Relaxed surfaces of CaLu2CF4 (R-3m)

Miller indices refer to the conventional cell with roughly a = 3.6 Å, c = 28.2 Å. A slab's termination, or an adsorbate's site, needn't be the most stable one. Unless it was free, the lattice is the bulk crystal's, which may come from another functional.

A (0001) slab (2 C, 2 Ca, 8 F and 4 Lu atoms), relaxed in r2SCAN with the first 8 atoms held:
16
Lattice="3.6239 0 0 -1.812 3.1384 0 0 0 32.7497" pbc="T T F"
F 0 2.092 12.322
F 0 0 13.814
Ca 0 2.092 14.721
F 1.812 1.046 15.629
F 0 2.092 17.121
Lu 1.812 1.046 18.18
C 0 0 19.472
Lu 0 2.092 20.764
F 0 0 7.573
Lu 0 2.092 8.679
C 1.812 1.046 9.973
Lu 0 0 11.263
F 1.812 1.046 21.823
F 0 2.092 23.299
Ca 1.812 1.046 24.21
F 0 0 25.123

A (10-14) slab (4 C, 4 Ca, 16 F and 8 Lu atoms), relaxed in r2SCAN:
32
Lattice="3.6239 0 0 0 10.3818 0 0 0 25.791" pbc="T T F"
F 0 2.338 7.472
F 1.812 9.053 7.851
Lu 1.812 3.595 8.333
Ca 0 10.313 8.421
C 0 5.139 8.785
F 1.812 1.243 9.058
Lu 1.812 6.755 9.076
F 0 8.177 9.553
F 1.812 3.386 10.512
F 0 0.059 10.725
Lu 0 4.829 11.093
Ca 1.812 1.237 11.412
C 1.812 6.437 11.493
Lu 0 8.039 11.879
F 0 2.52 12.081
F 1.812 9.45 12.333
F 0 4.727 13.458
F 1.812 1.275 13.71
Lu 1.812 6.137 13.912
C 0 7.74 14.298
Ca 0 2.558 14.379
Lu 1.812 9.348 14.698
F 1.812 3.736 15.066
F 0 0.409 15.279
F 1.812 5.999 16.238
F 0 2.552 16.733
Lu 0 7.421 16.715
C 1.812 9.037 17.006
Ca 1.812 3.864 17.37
Lu 0 0.199 17.458
F 0 5.123 17.94
F 1.812 1.457 18.319

A (10-17) slab (5 C, 5 Ca, 20 F and 10 Lu atoms), relaxed in r2SCAN with the first 16 atoms held:
40
Lattice="3.6239 0 0 -1.812 11.9957 0 0 0 26.9227" pbc="T T F"
F 0 1.901 11.401
Lu 1.812 3.378 11.584
C 0 5.04 11.623
Lu 1.812 6.702 11.663
F 0 8.179 11.845
F 0 10.638 12.591
Ca 0 0 12.866
F 1.812 1.357 13.141
F 1.812 3.817 13.887
Lu 0 5.294 14.069
C 1.812 6.956 14.109
Lu 0 8.618 14.149
F 1.812 10.095 14.331
F 0 0.559 15.077
Ca 1.812 1.916 15.352
F 0 3.273 15.627
F 0 6.413 7.503
Ca 1.812 7.812 7.87
F 0 9.142 7.955
F 1.812 0.111 8.752
Lu 0 1.534 9.239
Lu 0 4.739 9.207
C 1.812 3.118 9.277
F 1.812 6.237 9.399
F 1.812 8.749 9.969
Ca 0 10.122 10.151
F 1.812 11.474 10.587
F 0 5.727 16.4
Lu 1.812 7.174 16.616
C 0 8.857 16.577
Lu 1.812 10.54 16.551
F 1.812 0.036 16.729
F 1.812 2.429 17.583
Ca 0 3.846 17.937
F 1.812 5.124 18.187
C 1.812 10.858 18.845
Lu 1.812 0.428 18.904
Lu 0 9.197 18.893
F 1.812 7.769 18.965
F 0 1.912 19.431
